Relaxed structures: P63mc CdSe(11-20) on P4/mbm RbAlF4(001)

1 cell of CdSe(11-20) on 2 of RbAlF4(001), with [1-100] along [110]; the film is strained by +1.8% and −4.3% in the plane and +1.7% along its normal. The learned potential PET-MAD placed the film on the substrate, for up to three pairs of terminations. DFT then relaxed up to 6 Å on each side of the interface, with the rest of the substrate held and the rest of the film rigid, and the same atoms of each slab alone.

The interface (12 Al, 22 Cd, 48 F, 12 Rb and 22 Se atoms), relaxed in r2SCAN+rVV10:
116
Lattice="5.0745 5.0745 0 -5.0745 5.0745 0 0 0 56" pbc="T T F"
Rb -0.005 2.533 6.891
Rb -0.005 7.608 6.891
F 2.532 2.54 7.689
F -0.01 5.07 7.689
F 5.064 5.07 7.689
F 2.532 7.615 7.689
F -1.023 1.52 9.454
Al 2.531 2.537 9.458
F 1.009 3.552 9.457
F -1.512 4.043 9.468
F 3.562 4.043 9.468
Al -0.007 5.074 9.458
Al 5.068 5.074 9.458
F -3.575 6.105 9.457
F 1.499 6.105 9.457
F -1.023 6.595 9.454
Al 2.531 7.612 9.458
F 1.009 8.627 9.457
F -0.003 0.003 11.219
F 2.53 2.534 11.22
F -0.003 5.077 11.219
F 2.53 7.608 11.22
Rb 0 2.537 12.606
Rb -2.537 5.074 12.606
Rb 2.537 5.074 12.606
Rb 0 7.612 12.606
F 0 0 13.96
F -2.537 2.537 13.96
F 2.537 2.537 13.96
F 0 5.074 13.96
Al 0 0 15.723
F -1.022 1.515 15.723
Al -2.537 2.537 15.723
Al 2.537 2.537 15.723
F 1.022 3.559 15.723
F -1.515 4.053 15.723
F 3.559 4.053 15.723
Al 0 5.074 15.723
F -3.559 6.096 15.723
F 1.515 6.096 15.723
F -1.022 6.59 15.723
F 1.022 8.634 15.723
F 0 0 17.485
F -2.537 2.537 17.485
F 2.537 2.537 17.485
F 0 5.074 17.485
Rb 0 2.537 18.839
Rb -2.537 5.074 18.839
Rb 2.537 5.074 18.839
Rb 0 7.612 18.839
F -2.52 2.555 20.212
F -0.018 5.06 20.201
F -2.497 7.623 20.201
F -0.011 10.121 20.211
F 1.045 3.556 21.929
F -3.531 6.074 21.92
F 1.542 6.072 21.927
F -1.018 1.499 21.953
F -1.506 4.045 22.005
F 3.569 4.048 22.01
Al -5.058 5.069 21.977
Al 0.019 5.063 21.965
F -1.018 6.568 21.966
Al -2.524 7.6 21.965
Al 2.547 7.597 21.978
F 1.044 8.634 21.976
F -5.031 5.111 23.74
F 0.057 5.074 23.724
F -2.561 7.578 23.726
F 2.525 7.564 23.745
Rb -2.461 5.054 24.507
Rb 2.57 5.005 24.554
Se -0.593 2.901 26.762
Se -0.077 8.493 26.779
Cd 0.551 0.737 27.479
Cd 2.093 7.336 27.461
Cd -0.451 4.157 29.06
Se 1.943 5.284 29.122
Se -2.461 5.958 29.126
Cd -1.328 8.347 29.077
Se -0.605 2.719 31.301
Se 0.114 8.508 31.309
Cd -3.874 5.841 31.362
Cd 2.065 6.7 31.358
Cd -0.481 4.136 33.523
Se 1.917 5.214 33.523
Se -2.386 5.986 33.525
Cd -1.308 8.383 33.526
Se -0.62 2.677 35.723
Cd -3.845 5.845 35.726
Cd 2.057 6.673 35.723
Se 0.151 8.524 35.725
Cd -0.481 4.136 37.923
Se 1.917 5.214 37.923
Se -2.386 5.986 37.925
Cd -1.308 8.383 37.926
Se -0.62 2.677 40.123
Cd -3.845 5.845 40.126
Cd 2.057 6.673 40.123
Se 0.151 8.524 40.125
Cd -0.481 4.136 42.323
Se 1.917 5.214 42.324
Se -2.386 5.986 42.325
Cd -1.308 8.383 42.326
Se -0.618 2.717 44.547
Cd -3.882 5.853 44.48
Cd 2.053 6.713 44.476
Se 0.113 8.523 44.547
Se 1.935 5.269 46.69
Se -2.44 5.972 46.693
Cd -0.456 4.156 46.793
Cd -1.321 8.363 46.795
Cd 0.634 0.752 48.393
Cd 2.08 7.272 48.384
Se -0.614 2.881 49.079
Se -0.047 8.517 49.08

The strained slab of P63mc CdSe(11-20) alone (22 Cd and 22 Se atoms), relaxed in r2SCAN+rVV10:
44
Lattice="5.0745 5.0745 0 -5.0745 5.0745 0 0 0 35.84" pbc="T T F"
Se -0.581 2.852 6.765
Se -0.014 8.488 6.765
Cd 0.666 0.724 7.451
Cd 2.112 7.243 7.458
Cd -0.424 4.128 9.05
Cd -1.288 8.336 9.05
Se 1.966 5.243 9.153
Se -2.408 5.944 9.151
Se -0.587 2.689 11.296
Se 0.145 8.496 11.3
Cd -3.85 5.825 11.364
Cd 2.084 6.686 11.366
Cd -0.449 4.109 13.518
Se 1.949 5.186 13.518
Se -2.355 5.958 13.52
Cd -1.276 8.355 13.521
Se -0.589 2.649 15.719
Cd -3.814 5.818 15.721
Cd 2.089 6.646 15.718
Se 0.183 8.496 15.72
Cd -0.449 4.109 17.918
Se 1.949 5.186 17.919
Se -2.355 5.958 17.92
Cd -1.276 8.355 17.921
Se -0.589 2.649 20.119
Cd -3.814 5.818 20.121
Cd 2.089 6.646 20.119
Se 0.183 8.496 20.12
Cd -0.449 4.109 22.319
Se 1.949 5.186 22.319
Se -2.355 5.958 22.32
Cd -1.276 8.355 22.321
Se -0.586 2.69 24.542
Cd -3.85 5.825 24.475
Cd 2.085 6.685 24.471
Se 0.145 8.495 24.542
Se 1.966 5.242 26.685
Se -2.408 5.944 26.689
Cd -0.425 4.128 26.788
Cd -1.289 8.335 26.791
Cd 0.666 0.724 28.388
Cd 2.112 7.245 28.379
Se -0.582 2.853 29.074
Se -0.015 8.489 29.075
